Relaxed structures: Pnma SrZrO3(010) on I4mm BaSrTi2O6(110) [perovskite (100)]

1 cell of SrZrO3(010) on 1 of BaSrTi2O6(110), with [100] along [1-11]; the film is strained by −3.2% and −4.1% in the plane and +3.0% along its normal. The learned potential PET-MAD placed the film on the substrate, for up to three pairs of terminations. DFT then relaxed up to 6 Å on each side of the interface, with the rest of the substrate held and the rest of the film rigid, and the same atoms of each slab alone.

The interface (5 Ba, 60 O, 15 Sr, 10 Ti and 10 Zr atoms), relaxed in r2SCAN+rVV10:
100
Lattice="5.5915 0 0 -0.0288 5.5914 0 0 0 53.76" pbc="T T F"
O 2.719 0.034 7.438
Ba 2.768 2.816 7.428
O 5.54 2.867 7.438
Sr 0 0.008 7.713
Ti 2.793 0.007 9.335
O 4.146 1.434 9.347
Ti -0.013 2.805 9.335
O 1.347 1.451 9.363
O 1.335 4.23 9.379
O 4.117 4.235 9.36
Ba 5.572 0.024 11.393
O 2.752 0.059 11.366
Sr 2.778 2.807 11.388
O 5.513 2.838 11.366
O 1.331 1.457 13.322
O 4.134 1.45 13.317
Ti -0.013 2.795 13.322
O 1.324 4.246 13.327
O 4.112 4.253 13.322
Ti 2.768 5.59 13.322
O 2.739 0.049 15.293
Sr 5.584 0.007 15.293
Ba 2.758 2.819 15.293
O 5.528 2.852 15.293
O 1.331 1.457 17.265
O 4.134 1.45 17.27
Ti -0.013 2.795 17.265
O 1.324 4.246 17.26
O 4.112 4.253 17.265
Ti 2.768 5.59 17.265
Ba 5.568 0.024 19.237
O 2.747 0.056 19.237
Sr 2.774 2.803 19.237
O 5.521 2.845 19.237
Ti 2.831 0.027 21.208
O 4.117 1.443 21.186
O 1.325 1.463 21.191
Ti 0.021 2.812 21.207
O 1.302 4.242 21.23
O 4.098 4.254 21.219
Sr 0.025 0.037 23.165
O 2.718 0.088 23.172
Ba 2.775 2.837 23.168
O 5.516 2.785 23.173
O 1.311 4.234 25.086
O 4.144 4.3 25.088
Ti 2.848 0.037 25.153
O 1.296 1.443 25.218
O 4.106 1.452 25.232
Ti 0.033 2.849 25.152
Sr 0.023 0.033 27.01
Sr 2.801 2.861 27.025
O 5.483 2.999 27.079
O 2.664 5.481 27.078
O 4.519 1.056 29.001
O 1.713 1.823 29.009
Zr 2.736 0.071 29.195
Zr 5.514 2.819 29.194
O 3.78 3.898 29.352
O 0.985 4.575 29.373
Sr 5.401 0.026 31.283
O 2.817 0.338 31.296
O -0.013 2.55 31.297
Sr 2.587 2.869 31.287
O 1.014 4.553 33.135
O 3.812 3.927 33.16
Zr 2.748 0.047 33.407
Zr 5.529 2.843 33.407
O 4.447 1.137 33.689
O 1.651 1.757 33.662
Sr 0.106 0.065 35.519
Sr 2.893 2.817 35.518
O 5.462 3.174 35.522
O 2.625 5.317 35.522
O 4.455 1.131 37.361
O 1.656 1.759 37.383
Zr 2.749 0.047 37.63
Zr 5.53 2.843 37.63
O 3.817 3.93 37.886
O 1.02 4.549 37.914
Sr 5.388 0.028 39.741
O 2.844 0.369 39.745
O 0.004 2.51 39.745
Sr 2.575 2.867 39.742
O 3.812 3.927 41.606
O 1.014 4.553 41.581
Zr 2.745 0.046 41.844
Zr 5.528 2.844 41.844
O 4.459 1.127 42.143
O 1.661 1.764 42.099
Sr 0.092 0.118 44.037
Sr 2.888 2.774 44.013
O 5.49 3.195 43.956
O 2.636 5.288 43.954
O 1.516 1.634 45.713
O 4.321 1.24 45.772
Zr 5.556 2.912 45.966
Zr 2.731 5.562 45.964
O 3.804 3.914 46.214
O 1.007 4.556 46.347

The strained slab of Pnma SrZrO3(010) alone (30 O, 10 Sr and 10 Zr atoms), relaxed in r2SCAN+rVV10:
50
Lattice="5.5915 0 0 -0.0288 5.5914 0 0 0 33.6" pbc="T T F"
O 5.43 3.064 7.168
O 2.62 5.417 7.168
Sr 2.85 2.924 7.267
Sr 0.045 5.559 7.27
O 4.518 1.054 9.082
O 1.711 1.827 9.085
Zr 2.74 0.062 9.241
Zr 5.519 2.827 9.24
O 3.751 3.877 9.437
O 0.951 4.603 9.447
Sr 5.395 0.034 11.387
O 2.812 0.333 11.379
O 5.578 2.556 11.379
Sr 2.584 2.858 11.392
O 3.808 3.927 13.243
O 1.01 4.553 13.218
Zr 2.744 0.047 13.491
Zr 5.526 2.843 13.49
O 1.647 1.757 13.745
O 4.444 1.136 13.772
Sr 0.102 0.065 15.602
Sr 2.89 2.817 15.601
O 5.459 3.174 15.605
O 2.621 5.317 15.605
O 4.451 1.131 17.444
O 1.652 1.759 17.465
Zr 2.745 0.046 17.713
Zr 5.527 2.843 17.713
O 3.814 3.93 17.969
O 1.016 4.549 17.997
Sr 5.385 0.028 19.824
O 2.841 0.369 19.828
O 0.001 2.51 19.828
Sr 2.571 2.867 19.826
O 3.808 3.927 21.689
O 1.01 4.553 21.664
Zr 2.742 0.046 21.927
Zr 5.524 2.844 21.927
O 4.455 1.127 22.226
O 1.658 1.764 22.182
O 5.486 3.195 24.039
O 2.633 5.288 24.037
Sr 0.088 0.118 24.12
Sr 2.884 2.774 24.096
O 1.512 1.634 25.796
O 4.317 1.24 25.855
Zr 5.552 2.912 26.049
Zr 2.727 5.561 26.047
O 3.801 3.914 26.297
O 1.004 4.556 26.43

The interface (5 Ba, 60 O, 15 Sr, 10 Ti and 10 Zr atoms), relaxed in r2SCAN+rVV10:
100
Lattice="5.5915 0 0 -0.0288 5.5914 0 0 0 53.76" pbc="T T F"
O 4.052 1.434 7.446
O 1.266 4.208 7.441
O 1.283 1.476 7.453
O 4.03 4.243 7.458
Ti 2.86 0.03 7.559
Ti 0.057 2.826 7.556
Sr 2.8 2.828 9.28
O 2.732 0.042 9.417
Ba 5.584 0.033 9.36
O 5.501 2.837 9.416
Ti 2.846 0.019 11.41
O 1.296 1.448 11.401
O 4.104 1.436 11.383
Ti 0.034 2.813 11.41
O 1.292 4.233 11.399
O 4.089 4.256 11.389
O 2.739 0.049 13.355
Sr 5.584 0.007 13.355
Ba 2.758 2.819 13.355
O 5.528 2.852 13.355
O 1.331 1.457 15.327
O 4.134 1.45 15.332
Ti -0.013 2.795 15.327
O 1.324 4.246 15.322
O 4.112 4.253 15.327
Ti 2.768 5.59 15.327
Ba 5.568 0.024 17.299
O 2.747 0.056 17.299
Sr 2.774 2.803 17.299
O 5.521 2.845 17.299
O 1.331 1.457 19.27
O 4.134 1.45 19.265
Ti -0.013 2.795 19.27
O 1.324 4.246 19.276
O 4.112 4.253 19.27
Ti 2.768 5.59 19.27
O 2.762 0.05 21.236
Ba 2.753 2.814 21.229
O 5.518 2.866 21.236
Sr 5.542 5.588 21.228
O 1.303 1.435 23.164
O 4.125 1.481 23.237
Ti 5.552 2.76 23.213
O 1.348 4.24 23.19
O 4.122 4.273 23.233
Ti 2.731 5.56 23.215
Sr 2.725 2.788 25.098
Ba 5.541 0.012 25.163
O 2.693 0.098 25.175
O 0.029 2.841 25.177
O 3.752 3.876 27.119
Zr 2.758 0.055 27.338
O 4.495 1.092 27.328
Zr 5.504 2.857 27.337
O 1.679 1.79 27.38
O 1 4.568 27.561
O 5.291 2.805 29.447
Sr 2.72 2.95 29.402
O 2.94 5.571 29.448
Sr 5.529 0.164 29.469
O 1.676 1.787 31.323
O 0.955 4.596 31.369
Zr 2.724 0.035 31.566
Zr 5.534 2.839 31.565
O 4.455 1.116 31.801
O 3.78 3.903 31.764
O 2.409 0.107 33.669
Sr 2.753 2.679 33.666
O 0.254 2.936 33.669
Sr 5.491 5.478 33.665
O 4.447 1.127 35.505
O 3.807 3.922 35.53
Zr 2.742 0.042 35.777
Zr 5.524 2.837 35.777
O 1.648 1.749 36.032
O 1.013 4.543 36.059
Sr 5.555 0.196 37.889
O 5.202 2.742 37.892
Sr 2.702 2.997 37.888
O 3.045 5.568 37.892
O 1.007 4.55 39.731
O 1.649 1.754 39.752
Zr 2.742 0.043 40
Zr 5.523 2.839 40
O 4.443 1.133 40.283
O 3.809 3.927 40.255
O 2.452 0.102 42.104
Sr 2.738 2.692 42.1
O 0.221 2.917 42.104
Sr 5.504 5.488 42.104
O 4.501 1.064 44.04
O 3.755 3.86 44.048
Zr 2.729 0.037 44.252
Zr 5.537 2.835 44.251
O 1.717 1.812 44.411
O 0.931 4.615 44.411
Sr 5.457 0.171 46.229
Sr 2.809 2.963 46.234
O 5.296 2.729 46.323
O 2.945 5.526 46.322

The strained slab of Pnma SrZrO3(010) alone (30 O, 10 Sr and 10 Zr atoms), relaxed in r2SCAN+rVV10:
50
Lattice="5.5915 0 0 -0.0288 5.5914 0 0 0 33.6" pbc="T T F"
O 4.42 1.157 7.093
O 3.8 3.942 7.345
Zr 2.812 0.091 7.565
Zr 5.441 2.854 7.569
O 1.127 4.416 7.742
O 1.496 1.606 7.868
Sr 0.021 0.183 9.486
Sr 2.644 3.019 9.521
O 3.111 0.03 9.572
O 5.15 2.755 9.576
O 1.645 1.761 11.428
O 1.02 4.547 11.361
Zr 2.746 0.053 11.686
Zr 5.517 2.842 11.686
O 3.809 3.938 11.95
O 4.448 1.136 11.972
O 2.408 0.113 13.782
Sr 2.752 2.685 13.779
O 0.253 2.942 13.782
Sr 5.49 5.484 13.778
O 4.446 1.133 15.618
O 3.806 3.928 15.643
Zr 2.741 0.048 15.89
Zr 5.523 2.843 15.89
O 1.647 1.755 16.145
O 1.012 4.549 16.172
Sr 5.554 0.202 18.002
O 5.201 2.748 18.005
Sr 2.7 3.003 18.001
O 3.044 5.574 18.005
O 1.006 4.556 19.844
O 1.648 1.76 19.865
Zr 2.741 0.049 20.113
Zr 5.522 2.845 20.113
O 4.442 1.139 20.396
O 3.808 3.933 20.368
O 2.451 0.108 22.217
Sr 2.737 2.698 22.213
O 0.22 2.922 22.217
Sr 5.503 5.494 22.217
O 4.5 1.07 24.153
O 3.754 3.866 24.161
Zr 2.728 0.043 24.365
Zr 5.536 2.841 24.364
O 1.716 1.818 24.523
O 0.93 4.62 24.524
Sr 5.456 0.177 26.342
Sr 2.808 2.969 26.347
O 5.295 2.735 26.436
O 2.944 5.532 26.435

The interface (5 Ba, 60 O, 15 Sr, 10 Ti and 10 Zr atoms), relaxed in r2SCAN+rVV10:
100
Lattice="5.5915 0 0 -0.0288 5.5914 0 0 0 53.76" pbc="T T F"
O 2.719 0.034 7.346
Ba 2.768 2.816 7.336
O 5.54 2.867 7.346
Sr 0 0.008 7.621
Ti 2.793 0.007 9.244
Ti -0.013 2.805 9.243
O 4.146 1.434 9.255
O 1.347 1.451 9.271
O 1.335 4.23 9.287
O 4.117 4.235 9.269
Ba 5.572 0.024 11.301
O 2.752 0.059 11.274
Sr 2.778 2.807 11.296
O 5.513 2.838 11.274
O 1.331 1.457 13.23
O 4.134 1.45 13.225
Ti -0.013 2.795 13.23
O 1.324 4.246 13.235
O 4.112 4.253 13.23
Ti 2.768 5.59 13.23
O 2.739 0.049 15.202
Sr 5.584 0.007 15.202
Ba 2.758 2.819 15.202
O 5.528 2.852 15.202
O 1.331 1.457 17.174
O 4.134 1.45 17.179
Ti -0.013 2.795 17.174
O 1.324 4.246 17.168
O 4.112 4.253 17.174
Ti 2.768 5.59 17.174
Ba 5.568 0.024 19.145
O 2.747 0.056 19.145
Sr 2.774 2.803 19.145
O 5.521 2.845 19.145
O 4.137 1.448 21.123
O 1.332 1.478 21.1
Ti -0.001 2.777 21.107
O 1.314 4.257 21.129
O 4.092 4.252 21.098
Ti 2.781 5.573 21.11
O 2.715 0.058 23.081
Ba 2.769 2.807 23.109
O 5.515 2.88 23.075
Sr -0.004 5.563 23.103
O 1.223 1.419 24.896
O 4.145 4.361 24.897
Ti 0.042 2.72 25.006
Ti 2.841 5.536 25.017
O 4.047 1.528 25.216
O 1.335 4.236 25.211
O 2.676 0.123 27.033
O 5.437 2.932 26.975
Zr 3.962 1.631 27.44
Zr 1.14 4.407 27.425
O 5.431 0.244 27.783
O 2.595 3.024 27.921
O 4.1 1.586 29.578
Sr 1.113 1.672 29.563
O 0.918 4.255 29.574
Sr 3.96 4.459 29.585
O 2.181 0.534 31.433
O 2.914 3.355 31.539
Zr 3.913 1.571 31.683
Zr 1.148 4.357 31.679
O 0.082 2.624 31.875
O 4.986 5.438 31.878
Sr 1.117 1.418 33.785
O 3.597 1.638 33.788
Sr 3.941 4.21 33.786
O 1.442 4.467 33.789
O 0.043 2.658 35.625
O 4.995 5.453 35.65
Zr 3.93 1.573 35.897
Zr 1.12 4.368 35.897
O 2.23 0.482 36.179
O 2.836 3.28 36.151
O 4.262 1.508 38.012
Sr 1.152 1.727 38.009
O 0.799 4.273 38.011
Sr 3.89 4.528 38.008
O 2.224 0.489 39.85
O 2.837 3.285 39.872
Zr 3.93 1.574 40.12
Zr 1.12 4.37 40.12
O 0.039 2.664 40.403
O 4.997 5.458 40.375
Sr 1.13 1.428 42.223
O 3.64 1.633 42.223
Sr 3.926 4.223 42.22
O 1.409 4.447 42.223
O 0.097 2.595 44.16
O 4.943 5.391 44.167
Zr 3.917 1.568 44.372
Zr 1.133 4.366 44.371
O 2.148 0.554 44.531
O 2.905 3.343 44.53
Sr 1.054 1.702 46.349
O 4.162 1.466 46.442
O 0.892 4.26 46.443
Sr 3.997 4.494 46.354
